Relaxed point defects in Ga2Se5 (Cc)

Each is one defect in a periodic cell, named by the atoms that it adds and removes. Nearby atoms may have rearranged, and its site needn't be the most stable one. Unless it was free, the lattice is the bulk crystal's, which may come from another functional.

One interstitial Se atom (Ga20Se51, charge +3, atomic moments summing to 0.7 μB), loosely relaxed in r2SCAN+rVV10:
71
Lattice="-9.6222 -7.4488 -0.363 -9.6222 7.4488 -0.363 -0.1367 0 -12.3466" pbc="T T T"
Se -13.651 -3.802 -11.868
Se -11.733 3.588 -11.56
Se -9.625 -3.891 -11.532
Se -7.814 3.556 -11.401
Se -5.88 -3.832 -11.276
Se -15.467 -0.219 -11.336
Se -11.6 -0.265 -11.24
Se -9.671 7.198 -11.111
Se -7.765 -0.206 -11.042
Se -3.882 -0.182 -10.875
Ga -13.553 -1.681 -10.791
Ga -9.672 -1.7 -10.652
Ga -11.63 5.776 -10.658
Ga -7.764 5.789 -10.516
Ga -5.83 -1.608 -10.448
Se -5.851 2.795 -10.269
Se -11.225 -4.555 -9.868
Se -13.436 2.935 -9.915
Se -7.474 -4.531 -9.558
Se -9.827 2.833 -9.562
Ga -15.524 0.023 -8.869
Ga -11.669 -0.023 -8.775
Ga -7.892 -0.028 -8.575
Se -17.468 -1.433 -8.404
Ga -3.983 0.031 -8.403
Se -13.615 -1.425 -8.307
Ga -0.149 -0.018 -8.271
Se -9.806 -1.488 -8.163
Se -11.781 2.249 -8.058
Se -15.595 2.26 -8.105
Se -9.9 -5.203 -7.946
Se -5.94 -1.357 -7.95
Se -2.107 -1.443 -7.823
Se -8.321 2.135 -7.715
Se -3.595 2.177 -7.425
Se -5.719 3.227 -7.257
Se -11.392 -3.566 -5.262
Se -13.403 3.899 -5.293
Se -9.733 3.903 -5.257
Se -7.617 -3.547 -5.164
Se -15.276 0.236 -5.169
Se -11.425 0.239 -4.969
Se -5.63 3.857 -4.979
Se -9.512 -7.212 -4.916
Se -7.579 0.284 -4.791
Se -3.74 0.215 -4.575
Ga -13.377 1.649 -4.505
Ga -11.439 -5.777 -4.414
Ga -9.544 1.716 -4.378
Ga -7.589 -5.766 -4.348
Ga -5.66 1.642 -4.105
Se -11.458 4.483 -3.683
Se -12.953 -2.882 -3.573
Se -9.222 -2.902 -3.466
Se -5.516 -2.873 -3.199
Se -7.778 4.695 -3.107
Ga -19.213 0.031 -2.798
Ga -15.385 -0.042 -2.689
Ga -11.516 0.004 -2.484
Ga -7.691 0.024 -2.31
Se -17.301 1.433 -2.233
Ga -3.817 -0.021 -2.111
Se -13.497 1.391 -2.044
Se -15.585 -2.258 -1.936
Se -9.636 1.462 -1.891
Se -11.56 -2.242 -1.73
Se -5.774 1.43 -1.661
Se -9.668 5.215 -1.693
Se -7.73 -2.232 -1.609
Se -1.905 1.434 -1.564
Se -3.989 -2.261 -1.386

One interstitial Se atom (Ga20Se51, charge +1, atomic moments summing to 0.7 μB), loosely relaxed in r2SCAN+rVV10:
71
Lattice="-9.6222 -7.4488 -0.363 -9.6222 7.4488 -0.363 -0.1367 0 -12.3466" pbc="T T T"
Se -11.754 3.57 -11.657
Se -9.631 -3.849 -11.556
Se -8.011 3.559 -11.549
Se -13.704 -4.001 -11.442
Se -5.854 -3.78 -11.341
Se -15.418 -0.295 -11.345
Se -11.605 -0.311 -11.203
Se -9.639 7.207 -11.146
Se -7.733 -0.17 -11.042
Se -3.837 -0.175 -10.851
Ga -11.563 5.742 -10.759
Ga -13.526 -1.76 -10.73
Ga -9.63 -1.684 -10.642
Ga -7.749 5.72 -10.605
Ga -5.805 -1.591 -10.452
Se -13.349 2.861 -9.908
Se -9.712 2.885 -9.854
Se -11.129 -4.599 -9.812
Se -7.43 -4.541 -9.672
Se -6.003 3.078 -9.682
Ga -15.499 -0.025 -8.881
Ga -11.676 -0.039 -8.734
Ga -9.688 7.355 -8.664
Ga -7.873 0.062 -8.579
Ga -3.806 -0.106 -8.376
Se -11.58 5.822 -8.272
Se -13.613 -1.473 -8.248
Se -9.754 -1.466 -8.159
Se -15.596 2.23 -8.179
Se -11.829 2.228 -8.08
Se -7.796 5.93 -8.106
Se -5.906 -1.324 -7.966
Se -9.693 -5.29 -7.949
Se -8.312 2.277 -7.904
Se -3.163 1.939 -7.356
Se -5.464 2.418 -7.281
Se -11.518 -3.518 -5.25
Se -13.474 3.943 -5.345
Se -7.704 -3.508 -5.156
Se -9.667 3.952 -5.195
Se -15.327 0.282 -5.135
Se -11.474 0.28 -4.978
Se -5.855 3.952 -5.021
Se -9.568 -7.162 -4.894
Se -7.622 0.319 -4.794
Se -3.816 0.268 -4.526
Ga -13.411 1.725 -4.535
Ga -11.506 -5.728 -4.406
Ga -9.576 1.741 -4.375
Ga -7.638 -5.718 -4.328
Ga -5.732 1.754 -4.129
Se -13.133 -2.844 -3.577
Se -11.33 4.588 -3.552
Se -9.301 -2.847 -3.451
Se -5.491 -2.841 -3.269
Se -7.546 4.651 -3.235
Ga -15.416 0.018 -2.657
Ga -11.572 0.015 -2.498
Ga -9.642 -7.402 -2.418
Ga -7.727 0.055 -2.316
Se -17.351 1.473 -2.215
Ga -3.89 0.041 -2.084
Se -13.52 1.458 -2.064
Se -15.577 -2.196 -1.866
Se -9.691 1.473 -1.897
Se -11.709 -2.214 -1.729
Se -5.842 1.497 -1.664
Se -9.786 5.252 -1.691
Se -7.813 -2.191 -1.615
Se -1.956 1.48 -1.56
Se -4.017 -2.218 -1.41

One interstitial Se atom (Ga20Se51, charge -1, atomic moments summing to 0.7 μB), relaxed in r2SCAN+rVV10:
71
Lattice="-9.6222 -7.4488 -0.363 -9.6222 7.4488 -0.363 -0.1367 0 -12.3466" pbc="T T T"
Se -8.033 3.895 -11.815
Se -11.671 3.559 -11.585
Se -7.617 -0.861 -11.545
Se -13.778 -3.897 -11.365
Se -5.928 -4.134 -11.325
Se -9.743 -4.012 -11.346
Se -15.39 -0.208 -11.266
Se -11.541 -0.262 -11.174
Se -9.713 7.283 -11.026
Se -3.91 -0.374 -10.838
Ga -13.478 -1.647 -10.681
Ga -11.577 5.723 -10.668
Ga -9.669 -1.766 -10.612
Ga -7.76 5.843 -10.55
Ga -5.77 -1.964 -10.404
Se -6.896 1.174 -10.385
Se -9.707 3.097 -10.293
Se -7.814 -4.554 -9.897
Se -13.568 2.679 -9.429
Se -11.684 -4.768 -9.337
Se -5.781 3.419 -9.307
Ga -15.498 -0.034 -8.792
Ga -11.557 0.044 -8.691
Ga -3.988 -0.15 -8.375
Ga -7.653 0.198 -8.327
Se -13.518 -1.387 -8.208
Se -9.599 -1.366 -8.201
Ga -0.148 -0.017 -8.192
Se -11.66 5.908 -8.179
Se -7.848 5.98 -8.054
Se -15.513 2.183 -8.027
Se -11.696 2.28 -7.969
Se -5.942 -1.568 -7.937
Se -9.897 -5.257 -7.759
Se -3.905 2.016 -7.46
Se -8.321 2.231 -7.4
Se -11.667 -3.545 -5.419
Se -13.416 3.935 -5.391
Se -7.64 -3.592 -5.298
Ga -9.347 1.746 -5.277
Se -15.254 0.253 -5.109
Se -9.621 4.105 -5.099
Se -11.341 0.309 -5.013
Se -5.829 3.895 -5.026
Se -9.546 -7.133 -4.883
Se -7.582 0.172 -4.685
Se -3.783 0.246 -4.612
Ga -13.307 1.723 -4.595
Ga -11.517 -5.696 -4.477
Ga -7.574 -5.737 -4.339
Ga -5.741 1.696 -4.166
Se -9.279 -2.907 -3.638
Se -13.142 -2.808 -3.646
Se -5.444 -2.879 -3.354
Se -11.257 4.635 -3.44
Se -7.385 4.63 -3.312
Ga -15.328 0.054 -2.645
Ga -11.351 0.117 -2.513
Ga -9.624 -7.341 -2.425
Ga -7.806 0.039 -2.246
Ga -3.876 0.028 -2.153
Se -17.297 1.508 -2.227
Se -13.408 1.484 -2.124
Se -11.601 -5.924 -1.988
Se -15.446 -2.156 -1.866
Se -11.608 -2.159 -1.861
Se -7.888 -2.307 -1.789
Se -5.817 1.461 -1.704
Se -9.61 1.426 -1.605
Se -9.79 5.356 -1.647
Se -4.087 -2.209 -1.43

One interstitial Se atom (Ga20Se51, charge -3, atomic moments summing to 0.7 μB), loosely relaxed in r2SCAN+rVV10:
71
Lattice="-9.6222 -7.4488 -0.363 -9.6222 7.4488 -0.363 -0.1367 0 -12.3466" pbc="T T T"
Se -8.046 3.638 -12.372
Se -11.624 3.471 -11.63
Se -7.573 -0.68 -11.473
Se -9.71 -4.015 -11.361
Se -13.589 -3.943 -11.383
Se -5.93 -4.077 -11.311
Se -15.427 -0.387 -11.219
Se -11.518 -0.327 -11.222
Se -3.755 -0.468 -10.806
Se -9.49 2.664 -10.767
Se -9.389 6.823 -10.838
Ga -13.441 -1.753 -10.656
Ga -7.45 5.198 -10.692
Ga -9.58 -1.767 -10.649
Ga -11.455 5.545 -10.538
Ga -5.772 -1.896 -10.431
Se -6.854 1.587 -10.109
Se -7.859 -4.566 -9.816
Se -11.825 -4.751 -9.481
Se -13.547 2.697 -9.517
Se -6.429 3.774 -9.002
Ga -15.54 -0.061 -8.752
Ga -11.533 0.064 -8.751
Ga -3.891 -0.161 -8.351
Ga -9.586 7.334 -8.434
Se -13.477 -1.352 -8.206
Se -9.574 -1.339 -8.233
Ga -7.666 0.305 -8.239
Se -15.473 2.207 -8.101
Se -11.647 2.299 -8.06
Se -11.597 5.869 -8.084
Se -5.93 -1.488 -7.957
Se -9.85 -5.295 -7.864
Se -17.365 -1.191 -7.732
Se -3.908 2.011 -7.518
Se -8.591 2.196 -7.204
Se -11.65 -3.51 -5.486
Se -13.454 3.968 -5.362
Se -7.642 -3.549 -5.279
Se -15.287 0.301 -5.101
Se -11.468 0.282 -5.082
Se -5.889 3.871 -5.099
Ga -9.428 1.696 -4.971
Se -9.701 4.093 -5.041
Se -9.594 -7.077 -4.84
Se -7.544 0.1 -4.708
Se -3.765 0.268 -4.632
Ga -13.363 1.757 -4.576
Ga -11.537 -5.633 -4.501
Ga -7.613 -5.703 -4.353
Ga -5.75 1.674 -4.213
Se -13.162 -2.795 -3.729
Se -9.274 -2.88 -3.611
Se -11.296 4.747 -3.398
Se -7.38 4.66 -3.397
Se -5.461 -2.843 -3.305
Ga -15.366 0.106 -2.642
Ga -11.445 0.059 -2.615
Ga -9.691 -7.197 -2.39
Ga -7.77 0.018 -2.274
Ga -3.875 0.071 -2.168
Se -13.423 1.497 -2.098
Se -11.677 -5.795 -1.996
Se -9.647 1.494 -2.011
Se -7.683 -5.869 -1.856
Se -11.682 -2.172 -1.895
Se -15.413 -2.133 -1.944
Se -7.955 -2.269 -1.694
Se -5.826 1.487 -1.748
Se -9.868 5.513 -1.621
Se -4.131 -2.14 -1.387

Ga in place of one Se atom (Ga21Se49, charge +1), loosely relaxed in r2SCAN+rVV10:
70
Lattice="-9.6222 -7.4488 -0.363 -9.6222 7.4488 -0.363 -0.1367 0 -12.3466" pbc="T T T"
Se -13.431 -3.763 -11.74
Se -9.625 -3.785 -11.471
Se -11.698 3.444 -11.434
Se -5.84 -3.866 -11.318
Se -15.32 -0.189 -11.319
Se -11.486 -0.127 -11.16
Se -7.592 -0.16 -11.065
Se -9.496 7.023 -11.124
Se -3.729 -0.271 -10.895
Ga -13.374 -1.597 -10.786
Ga -9.569 -1.573 -10.612
Ga -11.494 5.672 -10.646
Ga -5.714 -1.666 -10.484
Ga -7.489 5.691 -10.501
Ga -7.664 3.251 -10.371
Se -11.175 -4.538 -9.785
Se -9.853 2.709 -9.8
Se -7.472 -4.534 -9.648
Se -13.449 2.828 -9.629
Se -5.22 3.021 -9.576
Ga -19.239 -0.06 -9.019
Ga -15.424 -0.007 -8.819
Ga -11.607 0.039 -8.654
Ga -7.699 0.067 -8.562
Ga -3.849 -0.062 -8.419
Se -13.525 -1.47 -8.303
Se -17.348 -1.442 -8.331
Se -11.579 5.959 -8.178
Se -9.659 -1.373 -8.133
Se -15.673 2.239 -8.112
Se -5.845 -1.439 -8
Se -9.795 -5.258 -7.945
Se -7.939 2.313 -7.924
Se -12.072 2.172 -7.756
Se -3.992 2.175 -7.672
Se -13.575 3.902 -5.381
Se -11.628 -3.535 -5.341
Se -9.702 3.891 -5.277
Se -7.768 -3.543 -5.181
Se -15.377 0.228 -5.152
Se -5.834 3.92 -5.113
Se -9.595 -7.197 -4.952
Se -11.527 0.233 -4.983
Se -7.672 0.252 -4.881
Se -3.819 0.257 -4.734
Ga -13.469 1.686 -4.578
Ga -11.522 -5.74 -4.51
Ga -7.679 -5.751 -4.355
Ga -9.612 1.694 -4.429
Ga -5.761 1.707 -4.308
Se -13.222 -2.891 -3.625
Se -11.283 4.551 -3.567
Se -9.356 -2.885 -3.48
Se -7.453 4.564 -3.419
Se -5.512 -2.873 -3.304
Ga -15.472 -0.019 -2.668
Ga -11.619 0.006 -2.506
Ga -7.763 0.005 -2.402
Ga -3.905 0.011 -2.25
Ga -0.063 -0.011 -2.111
Se -13.572 1.437 -2.09
Se -9.707 1.456 -1.952
Se -7.793 -6.009 -1.883
Se -15.641 -2.244 -1.907
Se -11.746 -2.233 -1.777
Se -5.86 1.456 -1.829
Se -2.003 1.451 -1.673
Se -9.833 5.213 -1.717
Se -7.912 -2.213 -1.629
Se -4.041 -2.208 -1.48

Ga in place of one Se atom (Ga21Se49, charge +3), loosely relaxed in r2SCAN+rVV10:
70
Lattice="-9.6222 -7.4488 -0.363 -9.6222 7.4488 -0.363 -0.1367 0 -12.3466" pbc="T T T"
Se -13.26 -3.714 -11.814
Se -11.808 3.644 -11.565
Se -9.47 -3.762 -11.443
Se -15.486 -0.407 -11.321
Se -5.839 -3.75 -11.234
Se -11.501 -0.089 -11.199
Se -9.483 6.983 -11.114
Se -7.658 0.053 -11.007
Se -3.803 -0.061 -10.903
Ga -13.396 -1.571 -10.805
Ga -11.605 5.861 -10.689
Ga -9.595 -1.511 -10.634
Ga -5.751 -1.454 -10.459
Ga -7.677 5.398 -10.415
Ga -7.495 2.814 -10.08
Se -13.804 2.948 -9.878
Se -11.102 -4.523 -9.807
Se -10.301 3.023 -9.775
Se -7.618 -4.52 -9.578
Se -5.068 3.124 -9.611
Ga -15.503 -0.091 -8.869
Ga -11.613 0.004 -8.708
Ga -9.619 7.352 -8.654
Ga -7.78 0.022 -8.384
Ga -3.894 0.063 -8.396
Se -13.522 -1.438 -8.299
Se -9.709 -1.451 -8.156
Se -15.561 2.203 -8.164
Se -9.704 -5.251 -7.973
Se -5.84 -1.404 -7.987
Se -11.723 2.28 -8.017
Se -7.775 5.923 -7.913
Se -2.039 -1.41 -7.846
Se -7.904 2.269 -7.775
Se -3.938 2.31 -7.666
Se -13.507 3.869 -5.39
Se -11.603 -3.551 -5.331
Se -9.676 3.886 -5.264
Se -7.712 -3.557 -5.178
Se -15.35 0.227 -5.145
Se -5.782 3.911 -5.088
Se -9.571 -7.2 -4.968
Se -11.518 0.226 -5.009
Se -7.662 0.232 -4.877
Se -3.806 0.245 -4.761
Ga -11.511 -5.764 -4.51
Ga -13.452 1.676 -4.523
Ga -9.613 1.684 -4.424
Ga -7.657 -5.765 -4.336
Ga -5.752 1.686 -4.303
Se -13.238 -2.948 -3.648
Se -11.253 4.538 -3.554
Se -9.327 -2.931 -3.47
Se -7.434 4.539 -3.402
Se -5.486 -2.922 -3.333
Ga -15.468 -0.066 -2.663
Ga -11.615 -0.054 -2.52
Ga -9.662 7.416 -2.49
Ga -7.752 -0.021 -2.403
Ga -3.898 -0.017 -2.269
Se -17.393 1.411 -2.236
Se -13.555 1.374 -2.056
Se -9.707 1.404 -1.954
Se -15.619 -2.29 -1.897
Se -11.689 -2.308 -1.779
Se -5.846 1.421 -1.827
Se -1.989 1.41 -1.683
Se -9.779 5.196 -1.726
Se -7.855 -2.254 -1.634
Se -4.027 -2.233 -1.481

Ga in place of one Se atom (Ga21Se49, charge -1), loosely relaxed in r2SCAN+rVV10:
70
Lattice="-9.6222 -7.4488 -0.363 -9.6222 7.4488 -0.363 -0.1367 0 -12.3466" pbc="T T T"
Se -13.623 -3.883 -11.667
Se -9.786 -3.923 -11.409
Se -15.34 -0.095 -11.427
Se -11.623 3.51 -11.434
Se -5.884 -3.891 -11.324
Ga -17.371 -1.45 -11.251
Se -9.763 7.371 -11.19
Se -11.572 -0.252 -11.149
Se -7.736 -0.312 -10.997
Se -3.868 -0.26 -10.857
Ga -13.539 -1.69 -10.81
Ga -7.7 3.631 -10.815
Ga -11.561 5.743 -10.688
Ga -9.686 -1.763 -10.571
Ga -5.793 -1.726 -10.431
Se -5.733 2.804 -9.808
Se -7.631 -4.53 -9.706
Se -13.355 2.839 -9.704
Se -9.552 2.744 -9.642
Se -11.561 -4.644 -9.5
Ga -15.537 0.037 -8.933
Ga -9.718 -7.414 -8.69
Ga -11.711 -0.044 -8.672
Se -17.456 -1.412 -8.587
Ga -7.815 -0.057 -8.524
Ga -3.912 0.016 -8.36
Se -13.692 -1.48 -8.34
Se -15.691 2.244 -8.154
Se -9.792 -1.475 -8.091
Se -5.874 -1.461 -7.955
Se -9.773 -5.199 -7.893
Se -1.986 -1.466 -7.861
Se -12.037 2.121 -7.802
Se -7.96 2.153 -7.804
Se -3.737 2.11 -7.401
Se -13.482 3.918 -5.361
Se -11.505 -3.545 -5.306
Se -9.65 3.891 -5.276
Se -7.676 -3.537 -5.166
Se -15.289 0.24 -5.178
Se -5.756 3.873 -5.149
Se -11.426 0.234 -4.977
Se -9.517 -7.208 -4.929
Se -7.585 0.25 -4.824
Se -3.753 0.22 -4.627
Ga -13.372 1.689 -4.608
Ga -11.458 -5.76 -4.499
Ga -7.598 -5.753 -4.371
Ga -9.518 1.703 -4.42
Ga -5.668 1.703 -4.245
Se -13.096 -2.874 -3.617
Se -9.25 -2.869 -3.45
Se -11.204 4.568 -3.538
Se -7.351 4.562 -3.451
Se -5.42 -2.859 -3.267
Ga -19.225 0.008 -2.818
Ga -15.378 -0.004 -2.7
Ga -11.536 0.018 -2.498
Ga -7.681 0.015 -2.354
Se -17.317 1.453 -2.252
Ga -3.825 0.014 -2.171
Se -13.49 1.456 -2.114
Se -15.547 -2.228 -1.944
Se -9.632 1.472 -1.933
Se -11.674 -2.21 -1.756
Se -5.793 1.473 -1.757
Se -9.735 5.231 -1.698
Se -7.826 -2.2 -1.592
Se -1.912 1.468 -1.642
Se -3.962 -2.214 -1.424

Ga in place of one Se atom (Ga21Se49, charge -3), loosely relaxed in r2SCAN+rVV10:
70
Lattice="-9.6222 -7.4488 -0.363 -9.6222 7.4488 -0.363 -0.1367 0 -12.3466" pbc="T T T"
Ga -7.838 3.097 -11.799
Se -13.546 -3.861 -11.606
Se -9.827 -3.874 -11.351
Se -15.351 -0.173 -11.407
Se -11.649 3.554 -11.398
Se -5.942 -3.874 -11.267
Se -9.81 7.352 -11.171
Se -11.533 -0.197 -11.125
Se -7.735 -0.265 -10.957
Se -3.936 -0.242 -10.852
Ga -13.53 -1.631 -10.803
Ga -7.767 5.454 -10.803
Ga -11.578 5.802 -10.683
Ga -9.682 -1.711 -10.53
Ga -5.827 -1.711 -10.381
Se -5.909 3.066 -10.031
Se -9.358 2.834 -9.669
Se -13.335 2.905 -9.698
Se -7.665 -4.542 -9.608
Se -11.629 -4.607 -9.465
Ga -19.32 0.01 -9.105
Ga -15.592 -0.008 -8.98
Ga -11.72 0.042 -8.661
Se -17.481 -1.42 -8.478
Ga -7.817 0.059 -8.488
Ga -3.951 0.072 -8.365
Se -13.667 -1.434 -8.322
Se -9.793 -1.381 -8.058
Se -15.721 2.195 -8.124
Se -5.906 -1.409 -7.91
Se -2.049 -1.413 -7.853
Se -9.816 -5.244 -7.85
Se -12.009 2.208 -7.798
Se -7.931 2.263 -7.757
Se -3.875 2.188 -7.45
Se -13.502 3.898 -5.37
Se -11.496 -3.567 -5.308
Se -9.625 3.88 -5.289
Se -7.674 -3.552 -5.154
Se -15.279 0.228 -5.133
Se -5.715 3.848 -5.145
Se -11.431 0.235 -5.001
Se -9.488 -7.223 -4.896
Se -7.572 0.237 -4.801
Se -3.707 0.194 -4.663
Ga -13.37 1.687 -4.589
Ga -11.43 -5.776 -4.495
Ga -9.511 1.694 -4.434
Ga -7.583 -5.76 -4.341
Ga -5.625 1.67 -4.255
Se -13.085 -2.877 -3.606
Se -11.145 4.577 -3.533
Se -9.243 -2.862 -3.438
Se -7.29 4.544 -3.43
Se -5.4 -2.861 -3.255
Ga -19.203 -0.005 -2.774
Ga -15.352 -0.006 -2.643
Ga -11.498 0.021 -2.512
Ga -7.662 0.039 -2.321
Ga -3.801 -0.034 -2.197
Se -17.299 1.453 -2.219
Se -13.457 1.46 -2.095
Se -15.519 -2.24 -1.921
Se -9.62 1.493 -1.938
Se -11.662 -2.198 -1.754
Se -5.732 1.454 -1.771
Se -9.703 5.208 -1.675
Se -7.844 -2.176 -1.562
Se -1.907 1.448 -1.641
Se -3.954 -2.243 -1.397

Ga in place of one Se atom (Ga21Se49, charge +2, atomic moments summing to 0.7 μB), loosely relaxed in r2SCAN+rVV10:
70
Lattice="-9.6222 -7.4488 -0.363 -9.6222 7.4488 -0.363 -0.1367 0 -12.3466" pbc="T T T"
Se -13.393 -3.759 -11.729
Se -11.73 3.56 -11.519
Se -9.565 -3.741 -11.439
Se -5.874 -3.753 -11.295
Se -15.445 -0.33 -11.323
Se -11.524 -0.078 -11.184
Se -9.47 6.969 -11.115
Se -7.628 -0.008 -11.029
Se -3.759 -0.139 -10.894
Ga -13.402 -1.58 -10.807
Ga -11.551 5.785 -10.669
Ga -9.62 -1.504 -10.619
Ga -5.719 -1.533 -10.463
Ga -7.591 5.443 -10.424
Ga -7.665 2.8 -10.306
Se -11.121 -4.528 -9.772
Se -10.063 2.969 -9.823
Se -7.512 -4.52 -9.65
Se -13.597 2.898 -9.729
Se -5.214 3.094 -9.565
Ga -15.483 -0.061 -8.861
Ga -11.639 0.056 -8.681
Ga -9.611 7.364 -8.662
Ga -3.875 0.017 -8.393
Ga -7.767 0.057 -8.44
Se -17.379 -1.497 -8.291
Se -13.531 -1.439 -8.307
Se -15.58 2.222 -8.153
Se -9.714 -1.39 -8.14
Se -5.855 -1.405 -7.988
Se -9.743 -5.271 -7.942
Se -12.013 2.257 -7.888
Se -7.964 2.31 -7.861
Se -2.007 -1.448 -7.834
Se -3.993 2.259 -7.657
Se -13.535 3.884 -5.376
Se -11.586 -3.557 -5.334
Se -9.692 3.89 -5.28
Se -7.715 -3.556 -5.171
Se -15.348 0.231 -5.147
Se -5.793 3.908 -5.117
Se -11.515 0.232 -5.006
Se -9.564 -7.205 -4.947
Se -7.655 0.243 -4.89
Se -3.797 0.241 -4.741
Ga -11.499 -5.762 -4.503
Ga -13.45 1.682 -4.54
Ga -9.6 1.69 -4.444
Ga -7.656 -5.761 -4.33
Ga -5.74 1.694 -4.314
Se -13.207 -2.915 -3.635
Se -11.257 4.543 -3.556
Se -9.343 -2.91 -3.483
Se -7.416 4.545 -3.426
Se -5.5 -2.903 -3.3
Ga -15.449 -0.052 -2.667
Ga -11.598 -0.026 -2.53
Ga -9.65 7.415 -2.471
Ga -7.746 -0.012 -2.412
Ga -3.89 -0.007 -2.256
Se -17.382 1.415 -2.229
Se -13.548 1.397 -2.068
Se -9.691 1.431 -1.971
Se -15.602 -2.282 -1.917
Se -11.697 -2.269 -1.792
Se -5.842 1.436 -1.835
Se -1.976 1.418 -1.671
Se -9.782 5.189 -1.724
Se -7.884 -2.23 -1.628
Se -4.026 -2.222 -1.47

Ga in place of one Se atom (Ga21Se49, charge -2, atomic moments summing to 0.6 μB), loosely relaxed in r2SCAN+rVV10:
70
Lattice="-9.6222 -7.4488 -0.363 -9.6222 7.4488 -0.363 -0.1367 0 -12.3466" pbc="T T T"
Se -13.593 -3.884 -11.647
Se -9.821 -3.914 -11.384
Se -15.408 -0.171 -11.394
Ga -7.779 3.364 -11.407
Se -11.666 3.518 -11.421
Se -5.93 -3.903 -11.295
Se -9.786 7.33 -11.151
Se -11.586 -0.239 -11.148
Se -7.754 -0.308 -11.002
Se -3.912 -0.264 -10.855
Ga -13.568 -1.68 -10.803
Ga -7.804 5.731 -10.793
Ga -11.588 5.753 -10.674
Ga -9.709 -1.747 -10.567
Ga -5.827 -1.733 -10.42
Se -5.853 2.902 -9.946
Se -7.672 -4.545 -9.657
Se -9.463 2.767 -9.692
Se -13.368 2.861 -9.7
Se -11.624 -4.644 -9.496
Ga -15.585 0.006 -8.931
Ga -11.73 0.002 -8.681
Ga -7.834 0 -8.533
Ga -3.973 0.045 -8.368
Se -13.692 -1.463 -8.328
Ga -0.113 0.012 -8.322
Se -9.81 -1.426 -8.092
Se -15.729 2.215 -8.132
Se -7.868 6.016 -8.148
Se -9.824 -5.224 -7.871
Se -5.921 -1.445 -7.946
Se -2.056 -1.438 -7.848
Se -12.032 2.163 -7.804
Se -7.947 2.21 -7.82
Se -3.836 2.15 -7.433
Se -13.471 3.919 -5.359
Se -11.484 -3.555 -5.315
Se -9.618 3.905 -5.276
Se -7.656 -3.543 -5.163
Se -15.258 0.245 -5.146
Se -5.723 3.872 -5.147
Se -11.397 0.251 -4.978
Se -9.482 -7.211 -4.901
Se -7.555 0.261 -4.813
Se -3.709 0.218 -4.633
Ga -13.344 1.697 -4.593
Ga -11.421 -5.76 -4.488
Ga -9.484 1.72 -4.419
Ga -7.569 -5.751 -4.347
Ga -5.623 1.702 -4.244
Se -13.063 -2.859 -3.618
Se -9.226 -2.858 -3.451
Se -11.153 4.586 -3.529
Se -7.295 4.568 -3.433
Se -5.392 -2.852 -3.261
Ga -19.188 0.006 -2.786
Ga -15.335 0.005 -2.662
Ga -11.487 0.039 -2.494
Ga -7.646 0.033 -2.337
Ga -3.797 0.007 -2.172
Se -17.283 1.458 -2.226
Se -13.447 1.471 -2.094
Se -11.508 -5.985 -1.995
Se -15.497 -2.227 -1.936
Se -9.591 1.498 -1.926
Se -11.645 -2.189 -1.76
Se -5.749 1.482 -1.755
Se -9.703 5.224 -1.675
Se -7.822 -2.184 -1.582
Se -3.947 -2.216 -1.408

Se in place of one Ga atom (Ga19Se51, charge +1), loosely relaxed in r2SCAN+rVV10:
70
Lattice="-9.6222 -7.4488 -0.363 -9.6222 7.4488 -0.363 -0.1367 0 -12.3466" pbc="T T T"
Se -11.59 3.588 -11.489
Se -9.569 7.113 -11.518
Se -13.468 -3.956 -11.43
Se -9.792 -3.922 -11.404
Se -7.722 3.568 -11.358
Se -5.9 -3.959 -11.283
Se -15.33 -0.257 -11.326
Se -11.528 -0.254 -11.127
Se -7.697 -0.298 -11.016
Se -3.869 -0.258 -10.905
Ga -13.452 -1.698 -10.688
Ga -11.474 5.835 -10.747
Ga -9.635 -1.721 -10.557
Ga -7.729 5.817 -10.603
Ga -5.772 -1.742 -10.461
Se -11.48 -4.534 -9.798
Se -9.342 2.894 -9.701
Se -13.122 2.956 -9.739
Se -7.395 -4.608 -9.523
Se -5.644 2.855 -9.389
Ga -15.435 -0.009 -8.848
Se -9.702 -6.88 -8.735
Ga -11.619 0.003 -8.649
Se -17.478 -1.326 -8.482
Ga -7.752 -0.038 -8.543
Ga -3.96 -0.015 -8.434
Se -13.567 -1.461 -8.215
Se -9.72 -1.452 -8.072
Se -15.575 2.21 -8.058
Se -5.863 -1.503 -7.978
Se -1.948 -1.32 -7.896
Se -11.697 2.25 -7.919
Se -7.871 2.218 -7.832
Se -9.91 -4.922 -7.571
Se -4.129 2.188 -7.603
Se -13.554 3.877 -5.456
Se -11.65 -3.569 -5.295
Se -9.62 3.882 -5.281
Se -7.764 -3.573 -5.179
Se -15.346 0.226 -5.137
Se -5.811 3.886 -5.083
Se -11.486 0.243 -5.009
Se -9.584 -7.223 -4.895
Se -7.634 0.221 -4.857
Se -3.792 0.216 -4.693
Ga -13.427 1.692 -4.585
Ga -11.515 -5.77 -4.455
Ga -9.56 1.684 -4.428
Ga -7.663 -5.777 -4.343
Ga -5.722 1.671 -4.264
Se -13.219 -2.873 -3.565
Se -11.234 4.537 -3.602
Se -9.348 -2.899 -3.467
Se -5.476 -2.903 -3.355
Se -7.41 4.543 -3.393
Ga -15.424 -0.004 -2.661
Ga -11.574 -0.003 -2.532
Ga -7.73 -0.033 -2.379
Ga -9.654 7.433 -2.417
Ga -3.886 -0.045 -2.217
Se -17.37 1.445 -2.234
Se -13.521 1.447 -2.108
Se -9.667 1.433 -1.955
Se -15.585 -2.228 -1.893
Se -11.732 -2.218 -1.752
Se -5.83 1.408 -1.786
Se -9.833 5.175 -1.737
Se -7.886 -2.259 -1.625
Se -1.995 1.416 -1.622
Se -4.025 -2.285 -1.497
